Relaxed structures from a DFT study of N on O's site in amorphous In-Ga-Zn oxide (In:Ga:Zn = 10:1:1)

They can include metastable forms and reference structures, such as a clean host or a free molecule. Learned potentials proposed many of the starting structures, and made any amorphous part.

A periodic cell (Ga6In60NO104Zn6, charge +1), relaxed in r2SCAN:
177
Lattice="13.4252 0 0 0 13.4252 0 0 0 13.4252" pbc="T T T"
O 6.942 5.874 0.04
O 6.288 10.271 0.021
O 5.82 0.377 0.228
In 10.318 3.282 0.163
O 11.443 12.418 0.164
O 12.312 3.87 0.292
In 0.369 2.37 0.522
O 0.716 6.242 0.589
O 1.884 0.43 0.705
O 9.866 1.368 0.801
In 9.085 6.112 0.82
O 3.026 9.237 0.822
O 11.11 6.847 1.007
In 2.496 7.177 0.996
In 3.95 13.248 1.154
In 6.211 2.358 1.289
O 0.945 11.104 1.458
In 7.25 12.81 1.469
O 3.672 5.475 1.587
In 5.628 5.928 1.583
O 4.21 1.981 1.694
O 9.28 4.202 1.724
In 12.342 10.619 1.703
In 12.803 5.201 1.79
O 10.418 9.658 1.834
In 2.943 3.555 1.861
In 11.073 0.22 2
In 5.579 9.921 1.985
O 12.949 1.286 2.137
O 0.944 3.657 2.229
O 5.49 12.021 2.335
O 7.197 1.188 2.636
O 6.301 4.174 2.559
O 5.583 7.715 2.608
O 8.994 12.504 2.598
In 0.917 13.081 2.593
In 2.274 10.015 2.738
In 11.245 7.842 2.849
O 2.853 12.191 2.827
N 8.513 6.59 2.986
O 2.233 7.747 2.999
O 7.45 9.644 3.029
O 12.298 12.265 2.986
O 12.809 9.141 3.174
In 9.252 10.579 3.336
In 8.257 4.479 3.506
O 12.706 6.406 3.457
Ga 7.258 7.881 3.526
O 11.86 3.792 3.689
O 4.289 9.849 3.677
O 1.743 1.171 3.873
In 0.168 2.547 3.935
O 9.49 7.357 3.853
In 8.531 0.713 4.069
O 10.597 0.886 4.082
Zn 5.257 4.155 4.244
O 3.516 3.406 4.323
In 3.8 7.875 4.422
In 4.13 12.024 4.441
In 0.579 7.92 4.45
Zn 10.739 2.725 4.815
O 1.782 9.642 4.751
Ga 3.155 1.681 4.948
O 8.742 2.862 4.862
O 4.467 5.873 4.895
O 4.674 0.649 4.955
O 10.289 11.246 4.959
O 0.815 4.181 5.127
In 11.714 12.779 5.115
In 12.442 5.222 5.232
O 6.83 4.641 5.325
O 6.99 7.705 5.33
O 0.249 12.328 5.306
In 2.597 5.002 5.607
O 2.193 7.092 5.734
O 12.668 1.423 5.837
O 7.989 13.217 5.809
O 5.449 11.506 5.94
O 8.114 9.924 6.045
O 12.972 7.039 6.057
O 2.75 12.161 6.232
In 6.107 9.589 6.293
Ga 7.784 3.457 6.403
O 11.148 4.002 6.433
O 4.57 8.172 6.441
In 1.079 10.691 6.363
In 6.081 0.251 6.468
In 5.859 6.281 6.476
O 10.411 6.941 6.531
O 2.278 1.8 6.588
In 8.776 8.11 6.731
In 9.101 11.581 6.68
In 0.964 0.211 6.795
O 12.75 9.633 6.947
O 6.749 2.176 7.215
Ga 11.877 8.046 7.212
O 10.915 12.422 7.426
In 12.217 2.555 7.553
O 8.592 4.569 7.603
In 2.739 7.836 7.619
O 2.769 5.057 7.712
In 3.949 11.351 7.762
O 0.159 4.089 7.904
In 10.503 5.423 7.966
O 7.095 7.461 7.959
O 2.362 9.861 7.999
O 10.219 9.208 8.057
Zn 12.053 10.991 8.144
O 0.439 12.02 8.092
O 5.717 4.929 8.223
O 5.292 12.995 8.25
In 1.946 3.019 8.298
O 5.704 10.146 8.359
O 8.375 11.957 8.631
O 0.323 1.522 8.769
O 12.202 6.991 8.755
O 10.795 1.69 8.881
O 3.803 2.392 8.951
In 5.909 2.858 9.046
In 0.481 5.641 9.114
In 7.599 5.692 9.126
O 4.15 7.318 9.238
Zn 6.569 11.78 9.214
In 9.891 13.219 9.171
O 1.481 7.461 9.366
In 3.963 5.215 9.482
O 11.021 4.276 9.644
O 9.446 6.602 9.614
In 5.954 8.469 9.615
O 3.163 12.006 9.638
In 1.319 11.067 9.749
In 4.032 0.445 9.795
In 9.721 8.772 10.01
O 12.645 10.266 9.967
O 7.652 3.756 10.14
O 5.86 1.257 10.332
In 9.543 2.853 10.253
O 2.054 4.432 10.307
In 12.448 1.382 10.45
In 13.133 8.236 10.456
O 8.778 0.834 10.75
O 7.705 9.068 10.697
O 11.352 12.959 10.708
O 6.503 6.459 10.775
In 3.034 8.075 10.915
O 4.815 4.017 10.995
In 10.986 5.803 11.094
O 13.16 6.019 11.104
O 4.678 9.33 11.156
O 6.315 11.821 11.16
O 11.199 7.895 11.31
O 1.482 9.409 11.274
O 3.009 1.071 11.482
Zn 3.208 2.988 11.544
O 10.894 2.22 11.745
O 9.99 10.301 11.672
O 0.851 12.018 11.744
In 12.062 11.297 11.825
In 6.944 0.612 11.887
In 6.654 4.456 11.914
O 0.208 1.388 12.104
Zn 7.456 7.471 12.054
In 7.965 10.683 12.132
Ga 5.008 10.854 12.149
Ga 1.627 0.207 12.29
In 1.314 5.244 12.274
O 9.616 4.942 12.404
O 2.915 6.651 12.355
In 10.103 0.242 12.456
O 7.142 2.693 12.9
In 1.824 10.548 13.05
O 3.616 11.752 12.951
O 8.286 12.608 12.997
O 2.126 3.487 13.149
In 10.693 8.707 13.223
O 12.541 9.736 13.171
O 8.739 8 13.278

A periodic cell (Ga6In60NO104Zn6, charge +1), relaxed in HSE06:
177
Lattice="13.4252 0 0 0 13.4252 0 0 0 13.4252" pbc="T T T"
O 6.273 10.17 0.018
O 6.921 5.859 0.061
In 10.315 3.271 0.183
O 11.414 12.442 0.159
O 5.811 0.4 0.253
O 12.284 3.913 0.269
In 0.315 2.423 0.416
O 0.788 6.309 0.448
O 1.964 0.425 0.671
O 9.892 1.366 0.828
In 9.086 6.071 0.818
O 3.008 9.242 0.789
In 2.571 7.202 0.919
O 11.13 6.821 1.023
In 3.977 13.216 1.147
In 6.216 2.382 1.303
In 2.973 3.601 1.431
O 3.75 5.492 1.427
O 0.975 11.098 1.461
In 7.258 12.852 1.491
In 12.839 5.351 1.609
O 4.211 2.052 1.681
O 9.247 4.169 1.708
In 5.701 5.904 1.684
In 12.393 10.571 1.768
O 10.444 9.637 1.888
In 11.162 0.225 1.966
O 13.031 1.302 2.041
O 1.028 3.738 2.033
In 5.672 9.905 2.022
O 5.536 11.991 2.301
In 0.991 13.115 2.539
O 7.212 1.224 2.641
O 6.308 4.137 2.622
O 8.979 12.508 2.597
O 5.646 7.699 2.66
In 2.325 10.021 2.722
O 2.904 12.207 2.812
In 11.232 7.789 2.885
N 8.524 6.514 2.984
O 2.314 7.719 2.952
O 7.519 9.598 3.049
O 12.392 12.273 2.973
O 12.798 9.051 3.159
In 9.269 10.612 3.326
O 12.736 6.331 3.392
In 8.302 4.423 3.536
Ga 7.341 7.846 3.585
O 4.304 9.827 3.643
In 0.326 2.669 3.715
O 11.926 3.646 3.767
O 9.521 7.206 3.844
O 1.739 1.198 3.893
In 8.587 0.759 4.032
O 10.643 0.83 3.99
Zn 5.288 4.026 4.329
In 3.888 7.832 4.369
In 0.655 7.863 4.358
In 4.166 11.977 4.452
O 1.655 9.677 4.669
O 4.55 5.857 4.842
O 8.856 2.853 4.911
O 3.672 3.288 4.903
O 4.614 0.579 5.034
Zn 10.906 2.559 4.982
O 0.937 4.199 5.024
O 10.263 11.262 4.97
Ga 3.068 1.567 5.147
In 11.676 12.758 5.082
In 12.525 5.13 5.175
O 6.907 4.612 5.325
O 7.067 7.73 5.379
O 0.187 12.454 5.452
In 2.687 5.019 5.625
O 2.27 7.111 5.691
O 8.012 13.303 5.765
O 13.052 6.963 5.948
O 5.592 11.517 5.866
O 12.259 1.426 6.147
O 8.125 9.974 6.104
O 2.835 11.915 6.123
In 6.127 9.602 6.291
In 1.057 10.747 6.333
Ga 7.842 3.444 6.43
In 5.951 6.278 6.428
O 4.62 8.167 6.396
In 6.105 0.234 6.46
O 11.166 4.167 6.475
O 10.43 7.145 6.591
O 2.093 1.575 6.735
In 9.048 11.676 6.68
O 12.73 9.633 6.923
In 8.823 8.287 6.972
In 0.494 0.312 7.065
Ga 12.053 7.979 7.096
O 6.774 2.18 7.239
O 10.843 12.378 7.523
O 8.598 4.615 7.616
In 2.783 7.883 7.566
O 2.731 5.088 7.715
In 12.03 2.749 7.777
In 3.917 11.316 7.751
O 0.181 4.097 7.858
In 10.474 5.544 7.944
O 7.119 7.49 8.012
O 2.311 9.849 7.997
In 1.925 3.018 8.239
O 5.733 4.955 8.181
Zn 11.898 10.857 8.195
O 0.351 11.966 8.151
O 5.221 12.986 8.2
O 10.088 9.444 8.282
O 5.671 10.146 8.354
O 8.222 12.156 8.56
O 12.251 7.006 8.69
O 0.174 1.594 8.873
O 3.761 2.413 8.95
O 10.671 1.69 8.979
In 5.895 2.861 9.04
In 0.54 5.669 9.023
In 7.596 5.699 9.142
O 4.16 7.349 9.198
Zn 6.489 11.802 9.229
In 9.813 13.22 9.21
O 1.492 7.486 9.324
In 3.983 5.259 9.411
O 10.996 4.274 9.574
O 9.459 6.623 9.62
In 5.962 8.484 9.618
O 3.11 11.999 9.596
In 3.984 0.431 9.719
In 1.28 11.044 9.755
O 12.611 10.231 10.029
O 7.63 3.768 10.152
O 2.069 4.469 10.231
In 9.703 8.774 10.15
O 5.808 1.236 10.302
In 9.499 2.875 10.319
In 13.121 8.216 10.422
In 12.356 1.317 10.523
O 8.727 0.848 10.836
O 6.51 6.451 10.789
In 3.024 8.113 10.846
O 7.67 9.059 10.773
O 11.263 12.922 10.752
O 4.815 4.033 10.898
O 13.164 6.005 11.013
In 11 5.778 11.067
O 4.667 9.331 11.129
O 6.295 11.806 11.188
Zn 3.176 2.968 11.307
O 1.467 9.402 11.272
O 2.953 1.056 11.388
O 11.22 7.861 11.351
O 10.865 2.221 11.777
O 9.955 10.275 11.781
O 0.839 12.002 11.755
In 6.873 0.626 11.884
In 6.589 4.486 11.904
In 12.037 11.286 11.868
O 0.175 1.322 12.119
In 1.372 5.316 12.133
Zn 7.392 7.487 12.125
In 7.932 10.691 12.173
Ga 5.001 10.813 12.166
Ga 1.634 0.189 12.277
O 2.967 6.678 12.267
O 9.657 4.915 12.389
In 10.035 0.228 12.495
O 7.042 2.723 12.884
O 2.075 3.491 12.933
O 3.622 11.732 12.945
In 1.819 10.548 13.04
O 8.231 12.604 13.025
O 12.513 9.752 13.227
O 8.78 7.929 13.289
In 10.7 8.694 13.27

A periodic cell (Ga6In60NO104Zn6, net moment 1 μB), relaxed in r2SCAN:
177
Lattice="13.4252 0 0 0 13.4252 0 0 0 13.4252" pbc="T T T"
O 6.287 10.269 0.026
O 5.803 0.306 0.231
In 10.407 3.291 0.195
O 11.447 12.429 0.159
O 12.38 3.911 0.318
In 0.422 2.378 0.553
O 1.857 0.416 0.695
In 9.025 6.081 0.74
O 0.749 6.234 0.66
O 9.883 1.397 0.821
O 3.004 9.221 0.806
In 2.58 7.144 0.998
O 11.005 6.878 1.127
In 3.921 13.199 1.15
In 6.142 2.26 1.272
O 0.95 11.105 1.441
In 7.251 12.73 1.484
O 3.829 5.489 1.556
O 4.142 1.928 1.686
In 5.825 5.965 1.719
In 12.362 10.606 1.681
In 3.005 3.613 1.845
O 9.414 4.25 1.792
O 10.439 9.709 1.76
In 12.806 5.226 1.869
In 11.079 0.205 1.997
In 5.593 9.871 2.014
O 12.952 1.302 2.143
O 0.999 3.676 2.251
O 5.467 11.994 2.343
O 6.219 4.016 2.544
O 7.221 1.143 2.608
O 9.021 12.464 2.601
In 0.907 13.075 2.599
N 7.932 6.372 2.667
O 5.537 7.763 2.681
In 2.26 9.992 2.728
O 2.834 12.19 2.824
O 2.251 7.718 2.997
In 11.151 7.919 2.957
O 7.455 9.718 2.976
O 12.308 12.258 2.979
O 12.826 9.124 3.137
In 8.155 4.344 3.434
In 9.329 10.528 3.407
O 12.586 6.441 3.535
Ga 7.691 7.989 3.584
O 11.907 3.816 3.696
O 4.247 9.867 3.678
O 1.721 1.15 3.898
In 0.193 2.565 3.939
In 8.553 0.655 4.048
O 10.612 0.929 4.048
O 9.53 8.412 4.18
O 3.5 3.395 4.321
Zn 5.254 4.106 4.27
In 3.904 7.829 4.34
In 0.592 7.908 4.441
In 4.138 12.007 4.417
O 1.732 9.656 4.728
O 8.732 2.826 4.845
Zn 10.724 2.766 4.767
O 4.667 0.648 4.936
Ga 3.144 1.67 4.942
O 4.509 5.829 4.911
O 10.266 11.412 5.004
O 0.826 4.2 5.136
In 11.741 12.847 5.109
O 6.858 4.616 5.301
In 12.453 5.229 5.307
O 7.079 7.724 5.305
O 0.257 12.335 5.293
In 2.618 5.009 5.604
O 2.256 7.099 5.681
O 7.973 13.281 5.832
O 12.674 1.409 5.854
O 5.439 11.505 5.94
O 13.077 7.026 6.129
O 8.09 10.019 6.148
O 2.746 12.173 6.222
In 6.123 9.586 6.312
In 1.068 10.692 6.348
Ga 7.788 3.429 6.395
O 11.132 3.97 6.427
In 5.937 6.304 6.439
O 4.612 8.159 6.394
In 6.051 0.255 6.464
O 10.477 6.86 6.493
In 8.91 8.177 6.504
O 2.271 1.808 6.584
In 9.088 11.678 6.713
In 0.982 0.202 6.787
O 12.752 9.625 6.942
O 6.715 2.181 7.207
Ga 11.909 8.021 7.231
O 10.911 12.44 7.509
In 12.193 2.531 7.564
O 8.587 4.521 7.617
In 2.748 7.848 7.568
O 2.726 5.05 7.712
In 3.94 11.354 7.745
O 0.12 4.087 7.908
O 7.148 7.466 7.914
In 10.481 5.402 7.974
O 10.271 9.135 8.028
O 2.364 9.861 7.97
Zn 12.037 10.976 8.132
O 0.435 12.018 8.078
O 5.706 4.926 8.192
In 1.92 3.018 8.297
O 5.281 12.994 8.25
O 5.675 10.146 8.368
O 8.357 11.986 8.675
O 0.312 1.524 8.784
O 12.193 6.974 8.785
O 10.777 1.702 8.913
O 3.782 2.374 8.929
In 5.886 2.862 9.039
In 0.491 5.647 9.104
In 7.581 5.701 9.1
O 4.133 7.328 9.192
Zn 6.548 11.768 9.22
In 9.884 13.228 9.225
O 1.474 7.473 9.337
In 3.95 5.23 9.445
O 9.439 6.571 9.635
In 5.964 8.447 9.574
O 3.149 12.006 9.623
O 11.017 4.268 9.653
In 1.306 11.071 9.737
In 4.022 0.441 9.794
In 9.707 8.742 9.98
O 12.637 10.265 9.957
O 7.632 3.772 10.152
O 5.851 1.258 10.331
In 9.526 2.872 10.289
O 2.034 4.426 10.301
In 12.443 1.403 10.47
In 13.13 8.241 10.464
O 6.445 6.483 10.712
O 7.704 9.067 10.672
O 11.352 12.981 10.742
O 8.77 0.856 10.788
O 4.777 4.001 10.938
In 3.034 8.073 10.885
In 10.993 5.81 11.079
O 13.164 6.03 11.113
O 4.69 9.305 11.151
O 1.485 9.412 11.243
O 6.303 11.814 11.167
O 11.189 7.895 11.32
O 2.987 1.071 11.472
Zn 3.156 2.994 11.505
O 9.986 10.298 11.652
O 0.835 12.019 11.729
O 10.899 2.236 11.766
In 12.043 11.292 11.817
In 6.922 0.587 11.891
In 6.573 4.418 11.903
Zn 7.396 7.46 12.024
O 0.214 1.423 12.115
In 7.963 10.665 12.128
Ga 5.003 10.828 12.156
Ga 1.605 0.204 12.283
In 1.281 5.253 12.305
O 2.879 6.652 12.327
O 9.667 4.914 12.422
In 10.093 0.254 12.48
O 7.076 2.659 12.895
O 3.595 11.727 12.932
In 1.799 10.525 13.034
O 8.286 12.596 13.002
O 12.561 9.725 13.133
O 2.148 3.51 13.151
O 8.722 7.979 13.216
In 10.68 8.707 13.241
O 6.891 5.844 13.376

A periodic cell (Ga6In60NO104Zn6, net moment 1 μB), relaxed in HSE06:
177
Lattice="13.4252 0 0 0 13.4252 0 0 0 13.4252" pbc="T T T"
O 6.287 10.149 -0.001
In 10.365 3.28 0.222
O 11.435 12.435 0.171
O 5.813 0.34 0.255
O 12.313 3.97 0.304
In 0.351 2.476 0.438
O 0.8 6.313 0.503
O 1.961 0.41 0.659
In 9.027 6.06 0.739
O 9.895 1.382 0.847
O 3.003 9.233 0.8
In 2.624 7.18 0.951
O 11.032 6.868 1.129
In 3.964 13.166 1.138
In 6.169 2.294 1.294
O 3.86 5.504 1.428
O 0.985 11.116 1.423
In 3.022 3.646 1.451
In 7.258 12.756 1.509
O 4.163 2.009 1.658
In 12.792 5.43 1.666
In 12.406 10.604 1.698
O 9.379 4.243 1.783
In 5.841 5.943 1.76
O 10.474 9.724 1.767
In 11.18 0.231 1.96
O 13.034 1.342 2.032
In 5.638 9.836 2.021
O 1.068 3.781 2.054
O 5.494 11.95 2.276
In 0.994 13.141 2.526
O 7.224 1.165 2.625
O 6.244 4.03 2.604
O 8.994 12.452 2.615
N 8.009 6.367 2.723
O 5.545 7.74 2.663
In 2.276 10.004 2.722
O 2.875 12.214 2.814
O 2.283 7.7 2.97
In 11.164 7.921 2.962
O 7.469 9.69 3.011
O 12.424 12.293 2.962
O 12.856 9.066 3.066
In 9.336 10.534 3.39
In 8.207 4.323 3.483
O 12.589 6.391 3.464
Ga 7.779 7.986 3.646
In 0.338 2.72 3.718
O 4.244 9.849 3.651
O 11.943 3.691 3.79
O 1.709 1.214 3.904
In 8.604 0.685 4.016
O 10.655 0.881 3.951
O 9.583 8.448 4.16
Zn 5.266 4.006 4.334
In 3.944 7.809 4.301
In 0.626 7.885 4.393
In 4.149 11.953 4.438
O 1.616 9.695 4.67
O 8.831 2.823 4.889
O 3.642 3.282 4.904
O 4.564 5.831 4.853
O 4.593 0.574 5.012
Zn 10.886 2.595 4.961
O 0.924 4.252 5.033
O 10.249 11.422 5.004
In 11.719 12.825 5.041
Ga 3.049 1.557 5.145
In 12.505 5.168 5.246
O 6.915 4.597 5.311
O 7.148 7.737 5.353
O 0.204 12.461 5.462
In 2.69 5.036 5.625
O 2.298 7.127 5.673
O 8.006 13.351 5.8
O 5.583 11.524 5.861
O 13.07 6.994 6.027
O 2.832 11.928 6.126
O 12.234 1.388 6.157
O 8.111 10.037 6.237
In 6.139 9.61 6.289
In 1.059 10.748 6.339
In 6.075 0.234 6.442
Ga 7.832 3.413 6.416
In 5.987 6.296 6.398
O 4.66 8.158 6.353
O 11.15 4.11 6.484
O 10.457 6.97 6.525
O 2.075 1.581 6.735
In 8.896 8.238 6.678
In 9.06 11.748 6.706
O 12.756 9.616 6.916
In 0.496 0.304 7.08
O 6.735 2.174 7.224
Ga 11.967 7.998 7.163
In 2.792 7.894 7.535
O 8.593 4.537 7.639
O 10.842 12.349 7.643
O 2.699 5.074 7.716
In 3.92 11.322 7.744
In 12.015 2.71 7.787
O 0.153 4.08 7.878
In 10.456 5.489 7.974
O 7.166 7.459 7.952
O 2.329 9.849 7.994
In 1.911 3.017 8.243
O 5.72 4.936 8.162
O 10.277 9.185 8.156
Zn 11.941 10.846 8.181
O 0.374 11.961 8.159
O 5.227 12.985 8.203
O 5.65 10.136 8.347
O 8.237 12.118 8.618
O 12.23 6.971 8.725
O 0.164 1.58 8.889
O 3.753 2.398 8.928
O 10.657 1.68 9.013
In 5.881 2.855 9.03
In 0.54 5.673 9.015
In 7.579 5.687 9.116
O 4.152 7.343 9.156
Zn 6.482 11.776 9.223
O 1.49 7.488 9.319
In 9.809 13.203 9.277
In 3.975 5.257 9.387
O 11.005 4.242 9.606
In 5.984 8.45 9.562
O 3.125 11.995 9.598
In 3.986 0.429 9.724
O 9.45 6.556 9.654
In 1.299 11.038 9.758
O 12.629 10.221 10.015
In 9.713 8.719 10.062
O 7.613 3.767 10.168
O 2.059 4.471 10.237
O 5.802 1.241 10.314
In 9.483 2.874 10.351
In 13.125 8.211 10.436
In 12.348 1.341 10.55
O 6.463 6.468 10.73
O 7.699 9.052 10.7
In 3.042 8.102 10.828
O 11.271 12.943 10.8
O 8.723 0.849 10.872
O 4.787 4.022 10.874
O 13.171 6.008 11.031
In 11.011 5.769 11.068
O 4.699 9.3 11.108
O 6.303 11.796 11.183
Zn 3.144 2.975 11.305
O 11.211 7.85 11.347
O 1.493 9.402 11.256
O 2.924 1.064 11.371
O 9.967 10.267 11.704
O 0.836 12.009 11.74
O 10.86 2.229 11.808
In 12.039 11.278 11.843
In 6.864 0.591 11.891
In 6.537 4.452 11.899
O 0.176 1.366 12.14
Zn 7.356 7.482 12.074
In 7.948 10.658 12.146
In 1.363 5.334 12.162
Ga 5.017 10.783 12.156
Ga 1.612 0.198 12.275
O 2.953 6.688 12.272
O 9.684 4.895 12.411
In 10.029 0.223 12.529
O 7.012 2.695 12.891
O 3.627 11.705 12.916
O 2.098 3.518 12.952
In 1.826 10.532 13.026
O 8.244 12.568 13.032
O 8.762 7.929 13.223
O 12.542 9.735 13.159
In 10.687 8.71 13.256
O 6.889 5.837 13.411

A periodic cell (Ga6In60NO104Zn6, charge -1), relaxed in r2SCAN:
177
Lattice="13.4252 0 0 0 13.4252 0 0 0 13.4252" pbc="T T T"
O 6.303 10.349 0.04
O 5.788 0.269 0.222
In 10.442 3.301 0.221
O 11.443 12.425 0.164
O 12.414 3.962 0.294
In 0.421 2.403 0.527
O 1.854 0.425 0.69
O 0.94 6.289 0.684
O 9.886 1.395 0.819
In 9.035 6.079 0.805
O 2.947 9.285 0.807
O 11.065 6.883 1.097
In 2.855 7.166 1.062
In 3.911 13.173 1.153
In 6.142 2.225 1.301
O 3.928 5.359 1.515
O 0.916 11.142 1.452
In 7.215 12.65 1.456
O 4.138 1.871 1.718
In 12.335 10.626 1.688
In 3.015 3.568 1.817
O 9.454 4.22 1.794
In 12.903 5.323 1.784
In 5.906 5.981 1.778
O 10.421 9.701 1.759
In 11.074 0.213 1.997
In 5.549 9.807 2.01
O 12.944 1.318 2.116
O 1.007 3.685 2.236
O 4.961 7.784 2.222
O 5.437 11.932 2.34
O 7.174 1.04 2.607
O 6.267 3.935 2.571
N 7.863 6.357 2.648
O 8.986 12.415 2.588
In 0.898 13.091 2.579
In 2.232 9.998 2.733
O 2.816 12.187 2.832
In 11.168 7.912 2.937
O 2.185 7.726 3
O 7.415 9.586 2.99
O 12.296 12.278 2.99
O 12.812 9.143 3.14
In 8.188 4.395 3.431
In 9.284 10.502 3.41
O 12.598 6.425 3.506
Ga 7.865 7.901 3.631
O 11.894 3.788 3.735
O 4.245 9.873 3.754
O 1.704 1.156 3.896
In 0.187 2.579 3.916
In 8.533 0.637 4.028
O 10.587 0.919 4.043
Zn 5.27 4.103 4.24
O 9.603 8.43 4.215
In 3.849 7.837 4.312
O 3.514 3.39 4.357
In 0.57 7.911 4.439
In 4.133 11.996 4.416
O 1.703 9.658 4.736
O 8.716 2.835 4.845
Zn 10.7 2.754 4.787
O 4.515 5.856 4.843
O 4.653 0.639 4.936
Ga 3.135 1.665 4.941
O 10.233 11.422 4.993
O 0.836 4.191 5.145
In 11.721 12.845 5.113
O 6.841 4.629 5.337
In 12.454 5.21 5.284
O 7.079 7.724 5.296
O 0.233 12.329 5.313
In 2.635 5.01 5.587
O 2.233 7.091 5.694
O 7.968 13.297 5.834
O 12.65 1.401 5.868
O 5.45 11.526 5.939
O 13.025 7.025 6.096
In 6.097 9.589 6.242
O 8.078 10.018 6.155
O 2.736 12.163 6.225
Ga 7.783 3.436 6.401
In 5.927 6.304 6.421
O 4.607 8.142 6.381
In 1.056 10.691 6.36
In 6.043 0.268 6.462
O 11.137 3.985 6.453
O 10.435 6.876 6.541
O 2.266 1.786 6.586
In 8.87 8.187 6.609
In 9.069 11.687 6.71
In 0.958 0.201 6.799
O 12.744 9.615 6.957
O 6.706 2.185 7.217
Ga 11.894 8.013 7.234
O 10.899 12.439 7.511
In 12.202 2.543 7.57
In 2.75 7.848 7.568
O 8.598 4.49 7.654
O 2.771 5.034 7.696
In 3.941 11.348 7.74
O 0.142 4.091 7.928
O 7.162 7.459 7.916
In 10.486 5.399 8
O 2.359 9.858 7.971
O 10.269 9.158 8.066
Zn 12.012 10.965 8.141
O 0.418 12.014 8.088
O 5.715 4.937 8.196
O 5.274 12.993 8.244
In 1.943 3.026 8.272
O 5.679 10.138 8.336
O 8.348 12.009 8.671
O 0.318 1.525 8.781
O 12.207 6.972 8.79
O 10.782 1.719 8.923
O 3.78 2.366 8.937
In 5.885 2.873 9.051
In 0.495 5.638 9.146
In 7.584 5.699 9.115
O 4.139 7.355 9.185
Zn 6.54 11.759 9.205
In 9.875 13.249 9.221
O 1.489 7.466 9.342
In 3.973 5.263 9.452
In 5.979 8.46 9.575
O 3.145 12.004 9.615
O 11.051 4.278 9.682
O 9.447 6.565 9.658
In 1.302 11.075 9.738
In 4.028 0.434 9.792
In 9.714 8.732 10.013
O 12.633 10.265 9.962
O 7.635 3.78 10.182
O 5.855 1.256 10.325
In 9.539 2.897 10.319
O 2.071 4.469 10.312
In 12.444 1.402 10.467
In 13.146 8.244 10.46
O 6.429 6.517 10.69
O 7.713 9.078 10.671
O 11.344 12.984 10.738
O 8.774 0.878 10.789
O 4.795 3.993 10.92
In 3.059 8.104 10.891
In 11.023 5.808 11.123
O 4.707 9.345 11.149
O 6.3 11.831 11.149
O 13.207 6.052 11.155
O 1.486 9.417 11.233
O 11.213 7.895 11.325
O 2.986 1.071 11.46
Zn 3.162 2.993 11.478
O 9.993 10.297 11.66
O 0.822 12.026 11.723
O 10.917 2.236 11.781
In 12.033 11.295 11.815
In 6.92 0.589 11.894
In 6.567 4.394 11.937
Zn 7.4 7.414 12.045
O 0.218 1.418 12.108
In 7.96 10.668 12.113
Ga 5.002 10.866 12.162
Ga 1.612 0.202 12.281
In 1.397 5.323 12.325
O 3.023 6.681 12.334
O 9.689 4.91 12.436
In 10.091 0.262 12.481
O 7.052 2.62 12.906
O 3.566 11.748 12.908
In 1.752 10.531 13.04
O 8.292 12.597 12.983
O 2.159 3.503 13.127
O 12.569 9.74 13.138
O 8.748 7.96 13.202
In 10.689 8.707 13.24
O 6.914 5.829 13.358
